Relaxed structures: Fd-3m Lu2Sn2O7(110) on Ama2 Sr2SnS4(010)

1 cell of Lu2Sn2O7(110) on 1 of Sr2SnS4(010), with [1-10] along [001]; the film is strained by +0.5% and −2.4% in the plane and +0.9% along its normal. The learned potential PET-MAD placed the film on the substrate, for up to three pairs of terminations. DFT then relaxed up to 6 Å on each side of the interface, with the rest of the substrate held and the rest of the film rigid, and the same atoms of each slab alone.

The interface (20 Lu, 70 O, 32 S, 28 Sn and 16 Sr atoms), relaxed in r2SCAN+rVV10:
166
Lattice="7.2748 0 0 0 9.9942 0 0 0 51.84" pbc="T T F"
Sr 0.208 0.11 6.509
S 5.874 2.491 6.626
S 1.167 7.399 6.555
Sr 3.696 7.238 8.036
S 2.452 0.713 8.225
Sn 4.101 2.502 8.202
S 2.704 4.449 8.261
Sn 0.107 7.332 8.728
S 5.862 9.205 8.669
S 5.97 5.468 8.97
Sr 0.353 2.994 9.146
S 5.095 2.353 10.41
S 1.844 7.452 10.41
Sr 3.577 9.965 11.07
Sr 3.781 4.912 11.154
S 1.905 2.499 11.722
S 4.982 7.496 11.81
Sr 0.284 7.496 13.055
S 6.074 0.548 13.424
Sn 0.196 2.499 13.394
S 6.074 4.449 13.424
S 2.436 5.546 13.917
Sn 3.834 7.496 13.947
S 2.436 9.446 13.917
Sr 3.922 2.499 14.287
S 1.344 2.499 15.532
S 5.542 7.496 15.619
Sr 7.27 0 16.253
Sr 7.27 4.997 16.253
S 5.542 2.499 16.886
S 1.344 7.496 16.973
Sr 3.922 7.496 18.218
S 2.436 0.548 18.588
Sn 3.834 2.499 18.558
S 2.436 4.449 18.588
S 6.074 5.546 19.081
Sn 0.196 7.496 19.111
S 6.074 9.446 19.081
Sr 0.284 2.499 19.451
S 4.982 2.499 20.695
S 1.905 7.496 20.783
Sr 3.666 0.002 21.405
Sr 3.544 4.927 21.489
S 4.874 7.437 22.058
S 1.791 2.45 22.262
Sr 0.254 7.867 23.149
S 6.007 0.464 23.843
Sn 0.081 2.431 23.97
S 5.846 4.261 24.073
S 2.23 5.644 24.151
Sn 3.773 7.444 24.285
S 2.464 9.486 24.253
Sr 3.822 2.2 24.814
S 5.869 7.335 25.42
S 1.291 2.601 26.151
Sr 0.398 5.322 26.523
O 4.114 0.838 26.936
O 3.636 8.103 26.947
Sn 5.404 9.214 26.887
O 0.554 7.649 27.009
Lu 1.837 9.258 27.116
O 7.058 0.31 27.262
Sn 0.131 1.849 28.545
O 5.617 2.781 28.49
O 1.916 5.624 28.571
O 2.002 1.043 28.676
Sn 3.843 1.868 28.669
O 5.683 5.881 28.795
O 5.567 8.607 28.79
Lu 3.763 7.024 28.877
Lu 0.177 7.145 29.049
O 2.013 8.347 29.064
O 0.395 3.365 29.876
O 3.583 3.374 29.941
O 7.213 0.85 30.334
Sn 1.975 4.543 30.319
Lu 5.646 4.457 30.317
O 4.018 0.828 30.373
Sn 5.626 9.575 30.589
Lu 2.011 9.55 30.706
O 0.413 5.729 30.846
O 3.548 5.743 30.793
O 4.081 8.31 30.892
O 7.184 8.345 30.928
O 1.982 3.598 32.245
O 5.626 3.268 32.318
O 5.623 0.482 32.403
Lu 0.155 2.018 32.427
O 5.621 6.089 32.417
Sn 0.16 6.977 32.4
Sn 3.811 6.975 32.376
O 1.988 7.919 32.403
O 1.988 0.818 32.475
Lu 3.813 2.032 32.456
O 0.398 5.74 33.954
O 3.573 5.741 33.957
O 4.035 8.236 33.958
O 7.211 8.238 33.955
Sn 1.986 4.49 34.189
Lu 5.621 4.49 34.189
Lu 1.984 9.487 34.187
Sn 5.623 9.488 34.188
O 4.031 0.743 34.419
O 7.211 0.744 34.421
O 0.401 3.238 34.421
O 3.574 3.24 34.42
O 1.986 1.115 36.017
Sn 0.166 1.991 36.015
Sn 3.804 1.992 36.014
O 5.622 2.87 36.012
O 1.984 5.365 36.014
O 5.623 5.737 36.013
Lu 0.167 6.987 36.015
Lu 3.805 6.993 36.013
O 1.984 8.242 36.015
O 5.623 8.615 36.015
O 4.035 0.743 37.606
O 7.21 0.744 37.609
O 0.397 3.239 37.61
O 3.574 3.24 37.607
Sn 1.985 4.491 37.84
Lu 5.622 4.49 37.839
Lu 1.984 9.487 37.841
Sn 5.623 9.487 37.841
O 0.394 5.74 38.071
O 3.573 5.741 38.073
O 4.038 8.235 38.073
O 7.211 8.237 38.073
O 1.985 0.785 39.615
O 5.623 6.077 39.631
Sn 0.151 6.961 39.649
O 1.985 7.87 39.617
O 5.622 0.455 39.672
Lu 0.184 2.07 39.686
Lu 3.785 2.068 39.687
O 5.621 3.269 39.718
Sn 3.819 6.96 39.65
O 1.985 3.641 39.758
O 0.409 5.726 41.215
O 3.561 5.726 41.217
O 4.048 8.28 41.159
O 7.196 8.28 41.157
Lu 1.986 9.387 41.278
Sn 5.623 9.543 41.461
Lu 5.622 4.53 41.649
Sn 1.985 4.562 41.723
O 0.016 0.753 41.777
O 3.952 0.751 41.777
O 0.42 3.285 41.958
O 3.55 3.284 41.957
O 5.622 5.917 43.218
O 1.981 8.498 43.198
O 5.623 8.633 43.222
Lu 0.173 7.028 43.274
Lu 3.795 7.032 43.275
Sn 0.086 1.923 43.425
Sn 3.884 1.923 43.425
O 1.985 5.695 43.429
O 5.622 2.901 43.466
O 1.985 1.562 43.933
O 4.142 0.679 44.988
O 7.106 0.677 44.988
Lu 1.983 9.452 45.006
Sn 5.622 9.217 45.108
O 0.076 8.116 45.291
O 3.893 8.119 45.289

The strained slab of Fd-3m Lu2Sn2O7(110) alone (20 Lu, 70 O and 20 Sn atoms), relaxed in r2SCAN+rVV10:
110
Lattice="7.2748 0 0 0 9.9942 0 0 0 32" pbc="T T F"
O 0.104 8.123 6.814
O 3.871 8.123 6.814
Sn 5.625 9.215 6.95
O 4.134 0.664 7.098
O 7.116 0.664 7.098
Lu 1.987 9.471 7.088
O 1.987 1.539 8.123
Sn 0.094 1.927 8.643
Sn 3.881 1.927 8.642
O 5.625 2.889 8.608
O 1.987 5.751 8.641
Lu 0.176 7.058 8.806
Lu 3.799 7.058 8.806
O 5.625 8.642 8.831
O 5.625 5.953 8.874
O 1.988 8.513 8.874
O 0.414 3.307 10.082
O 3.562 3.308 10.079
O 0.036 0.761 10.285
O 3.938 0.761 10.285
Sn 1.988 4.574 10.324
Lu 5.624 4.54 10.4
Sn 5.625 9.553 10.587
O 0.4 5.729 10.816
O 3.574 5.73 10.817
Lu 1.988 9.402 10.775
O 4.047 8.289 10.869
O 7.203 8.289 10.868
O 5.625 3.269 12.325
O 1.988 3.617 12.269
O 5.625 0.488 12.357
O 1.987 0.796 12.429
Lu 0.191 2.076 12.365
Lu 3.785 2.074 12.367
O 5.625 6.072 12.403
Sn 0.152 6.968 12.374
Sn 3.823 6.968 12.375
O 1.988 7.897 12.406
O 0.4 5.747 13.941
O 3.575 5.748 13.944
O 4.037 8.243 13.945
O 7.213 8.244 13.942
Sn 1.988 4.497 14.176
Lu 5.624 4.497 14.176
Lu 1.987 9.494 14.174
Sn 5.625 9.495 14.175
O 4.034 0.75 14.406
O 7.213 0.751 14.408
O 0.403 3.245 14.408
O 3.576 3.247 14.408
O 1.988 1.122 16.004
Sn 0.169 1.998 16.002
Sn 3.806 1.998 16.001
O 5.625 2.876 15.999
O 1.987 5.372 16.001
O 5.626 5.743 16
Lu 0.17 6.993 16.002
Lu 3.808 7 16
O 1.986 8.249 16.002
O 5.625 8.622 16.002
O 4.037 0.75 17.593
O 7.213 0.751 17.596
O 0.4 3.246 17.597
O 3.576 3.247 17.594
Sn 1.988 4.498 17.827
Lu 5.624 4.497 17.826
Lu 1.987 9.494 17.828
Sn 5.626 9.494 17.828
O 0.396 5.747 18.058
O 3.576 5.748 18.06
O 4.041 8.242 18.06
O 7.214 8.244 18.06
O 1.988 0.792 19.602
O 5.625 6.083 19.618
Sn 0.154 6.967 19.636
Sn 3.822 6.967 19.637
O 1.988 7.877 19.604
O 5.624 0.462 19.659
Lu 0.187 2.077 19.673
Lu 3.787 2.075 19.674
O 5.623 3.276 19.704
O 1.988 3.647 19.745
O 4.051 8.287 21.146
O 7.198 8.287 21.145
O 0.411 5.733 21.202
O 3.564 5.733 21.204
Lu 1.988 9.394 21.265
Sn 5.625 9.55 21.448
Lu 5.625 4.537 21.636
Sn 1.988 4.568 21.71
O 0.018 0.759 21.764
O 3.955 0.758 21.764
O 0.423 3.292 21.945
O 3.553 3.291 21.944
O 5.624 5.924 23.205
O 1.984 8.505 23.185
O 5.625 8.639 23.209
Lu 0.175 7.035 23.261
Lu 3.797 7.038 23.262
Sn 0.089 1.93 23.412
Sn 3.886 1.93 23.412
O 1.987 5.701 23.416
O 5.625 2.907 23.453
O 1.987 1.569 23.92
O 4.145 0.686 24.975
O 7.109 0.684 24.975
Lu 1.986 9.459 24.993
Sn 5.624 9.223 25.095
O 0.079 8.123 25.278
O 3.896 8.126 25.276
